Relaxed structures from a DFT study of the aqueous cleavage of the Si-Ge bond of Si(GeH3)3-GeH3 (a cluster model of SiGe) by HF; 3 further explicit waters

They can include metastable forms and fragments. Learned potentials proposed many of the starting structures.

The reactants' complex (1 F, 4 Ge, 19 H, 3 O and 1 Si atoms, singlet), relaxed in B3LYP-D4 in a continuum of water:
28
pbc="F F F"
Ge -2.394 0.057 -1.912
Si -0.257 -0.942 -1.524
Ge 0.018 -2.844 -2.946
Ge -0.138 -1.654 0.758
Ge 1.447 0.658 -2.035
F -1.405 1.961 3.282
O 1.918 1.355 1.577
O 0.921 0.608 4.036
O -0.498 2.405 1.09
H -2.57 1.303 -1.014
H -2.543 0.509 -3.381
H -3.54 -0.925 -1.59
H -0.075 -2.436 -4.432
H -1.073 -3.9 -2.667
H 1.394 -3.506 -2.717
H 1.328 -1.821 1.209
H -0.847 -3.017 0.92
H -0.826 -0.647 1.7
H 2.783 0.266 -1.368
H 1.675 0.726 -3.561
H 1.063 2.07 -1.549
H 0.064 1.07 3.93
H 0.409 1.987 1.125
H 2.175 0.569 1.071
H 1.672 1.018 2.473
H 1.348 1.041 4.792
H -1.059 2.151 2.336
H -0.988 1.938 0.395

The products' complex (1 F, 4 Ge, 19 H, 3 O and 1 Si atoms, singlet), relaxed in B3LYP-D4 in a continuum of water:
28
pbc="F F F"
Ge 0.469 0.535 1.766
Si 0.785 0.407 -0.608
Ge 0.19 2.392 -1.815
Ge 0 -1.619 -1.62
Ge 3.435 -2.529 0.829
F 2.444 0.33 -0.78
O -3.006 -1.738 0.977
O -2.735 2.884 0.858
O -2.021 0.508 -0.317
H -0.293 1.814 2.17
H 1.845 0.565 2.467
H -0.314 -0.68 2.298
H -0.924 2.111 -2.844
H 1.42 2.935 -2.578
H -0.305 3.505 -0.867
H -0.513 -2.618 -0.565
H 1.151 -2.298 -2.396
H -1.146 -1.337 -2.613
H 3.778 -2.659 -0.665
H 1.922 -2.307 0.993
H 3.84 -3.822 1.56
H 4.199 -1.34 1.434
H -2.657 -0.933 0.53
H -2.321 -2.406 0.824
H -2.246 3.551 0.348
H -2.284 2.867 1.717
H -2.305 1.358 0.102
H -2.408 0.525 -1.206

An intermediate (1 F, 4 Ge, 19 H, 3 O and 1 Si atoms, singlet), relaxed in B3LYP-D4 in a continuum of water:
28
pbc="F F F"
Ge 0.284 -1.873 -2.989
Si 0.147 -0.699 -0.908
Ge 1.814 -2.303 0.16
Ge 1.664 1.125 -0.554
Ge -1.543 -1.407 0.639
F -1.095 0.527 -1.691
O -0.853 3.09 1.463
O 0.153 1.244 2.921
O -2.419 2.151 -0.187
H -0.246 -3.32 -2.832
H 1.756 -2.001 -3.452
H -0.502 -1.234 -4.161
H 1.508 -3.832 0.022
H 3.282 -2.199 -0.376
H 2.004 -2.129 1.704
H 2.841 1.007 -1.555
H 1.066 2.541 -0.74
H 2.31 1.087 0.854
H -2.929 -0.732 0.49
H -1.108 -1.185 2.113
H -1.764 -2.934 0.51
H -1.92 1.525 -0.789
H -0.45 2.336 2.041
H -1.545 2.657 0.741
H -0.317 0.405 2.76
H 1.057 1.078 2.601
H -0.116 3.477 0.955
H -3.08 1.598 0.262

An intermediate (1 F, 4 Ge, 19 H, 3 O and 1 Si atoms, singlet), relaxed in B3LYP-D4 in a continuum of water:
28
pbc="F F F"
Ge -2.226 1.64 1.01
Si -2.233 -0.389 -0.268
Ge -0.457 -0.605 -1.868
Ge -2.704 -2.379 0.984
Ge 0.935 -0.608 1.909
F -3.583 -0.212 -1.245
O 3.442 -0.544 -1.923
O 1.531 2.994 -0.652
O 3.012 1.006 0.108
H -0.832 2.3 1.032
H -2.642 1.377 2.472
H -3.221 2.657 0.403
H 0.511 -1.752 -1.511
H -1.059 -0.904 -3.261
H 0.366 0.694 -1.981
H -2.743 -2.091 2.498
H -4.083 -2.949 0.57
H -1.644 -3.467 0.724
H -0.443 -0.63 1.076
H 0.918 -2.163 2.243
H 0.265 -0.128 3.268
H 4.227 -1.103 -1.806
H 2.699 -1.165 -2.001
H 3.191 0.397 -0.693
H 2.443 1.791 -0.216
H 1.197 2.812 -1.546
H 2.395 0.458 0.762
H 0.738 2.966 -0.089
